Relaxed surfaces of NiIrGa3 (P3m1)

Miller indices refer to the conventional cell with roughly a = 4.2 Å, c = 5.0 Å. A slab's termination, or an adsorbate's site, needn't be the most stable one. Unless it was free, the lattice is the bulk crystal's, which may come from another functional.

A (10-10) slab (6 Ga, 2 Ir and 2 Ni atoms), relaxed in RPBE with the first 3 atoms held:
10
Lattice="4.214 0 0 0 5.1119 0 0 0 20.4024" pbc="T T F"
Ga 2.107 5.093 9.593
Ni 0 0.765 10.809
Ga 0 3.234 10.809
Ga 2.107 3.421 7.208
Ni 2.107 0.935 7.391
Ir 0 4.525 8.231
Ga 0 1.964 8.268
Ga 2.107 1.856 12.035
Ir 2.107 4.408 12.077
Ga 0 4.604 13.321

A (10-10) slab (6 Ga, 2 Ir and 2 Ni atoms), relaxed in RPBE with the first 5 atoms held:
10
Lattice="4.214 0 0 0 5.1119 0 0 0 20.4024" pbc="T T F"
Ga 2.107 3.421 5.958
Ni 2.107 0.935 6.141
Ga 0 1.964 7.018
Ir 0 4.525 6.981
Ga 2.107 5.093 8.343
Ga 0 3.275 9.386
Ni 0 0.794 9.498
Ga 2.107 1.878 10.73
Ir 2.107 4.415 10.779
Ga 0 4.569 12.001

A (10-10) slab (6 Ga, 2 Ir and 2 Ni atoms), relaxed in RPBE with the first 5 atoms held:
10
Lattice="4.214 0 0 0 5.1119 0 0 0 20.4024" pbc="T T F"
Ga 0 4.604 5.832
Ga 2.107 1.856 7.117
Ir 2.107 4.408 7.076
Ni 0 0.765 8.343
Ga 0 3.234 8.343
Ga 2.107 5.108 9.466
Ga 0 1.938 10.867
Ir 0 4.499 10.851
Ni 2.107 0.902 11.688
Ga 2.107 3.397 11.858

A (10-10) slab with H added as an adsorbate (12 Ga, 1 H, 4 Ir and 4 Ni atoms), relaxed in RPBE with the first 10 atoms held:
21
Lattice="4.214 5.1119 0 -4.214 5.1119 0 0 0 20.4024" pbc="T T F"
Ga 0 4.604 5.832
Ga 0 9.716 5.832
Ir -2.107 4.408 7.076
Ir 2.107 4.408 7.076
Ga -2.107 6.968 7.117
Ga 2.107 6.968 7.117
Ni 0 0.765 8.343
Ga 0 3.234 8.343
Ni 0 5.877 8.343
Ga 0 8.346 8.343
Ga -2.06 5.099 9.484
Ga 2.058 5.097 9.484
Ga -0.001 7.035 10.711
Ga 0.001 1.946 10.796
Ir 0 9.595 10.808
Ir -0.001 4.552 11.159
Ni -2.137 6.043 11.705
Ni 2.139 6.041 11.705
Ga -2.167 3.374 11.869
Ga 2.165 3.376 11.87
H -0.014 4.85 12.745

A (10-10) slab with H added as an adsorbate (12 Ga, 1 H, 4 Ir and 4 Ni atoms), relaxed in RPBE with the first 10 atoms held:
21
Lattice="4.214 5.1119 0 -4.214 5.1119 0 0 0 20.4024" pbc="T T F"
Ga -2.107 3.421 5.958
Ga 2.107 3.421 5.958
Ni -2.107 6.047 6.141
Ni 2.107 6.047 6.141
Ga 0 1.964 7.018
Ir 0 4.525 6.981
Ga 0 7.075 7.018
Ir 0 9.637 6.981
Ga -2.107 5.093 8.343
Ga 2.107 5.093 8.343
Ga -0.036 3.304 9.399
Ga 0.036 8.416 9.399
Ni -0.018 0.817 9.481
Ni 0.018 5.929 9.481
Ga -2.107 7.022 10.504
Ir -2.107 4.445 10.788
Ga 2.107 7.036 10.752
Ir 2.107 4.457 10.944
Ga -0.054 4.848 11.992
Ga 0.054 9.96 11.992
H 2.107 3.403 12.193
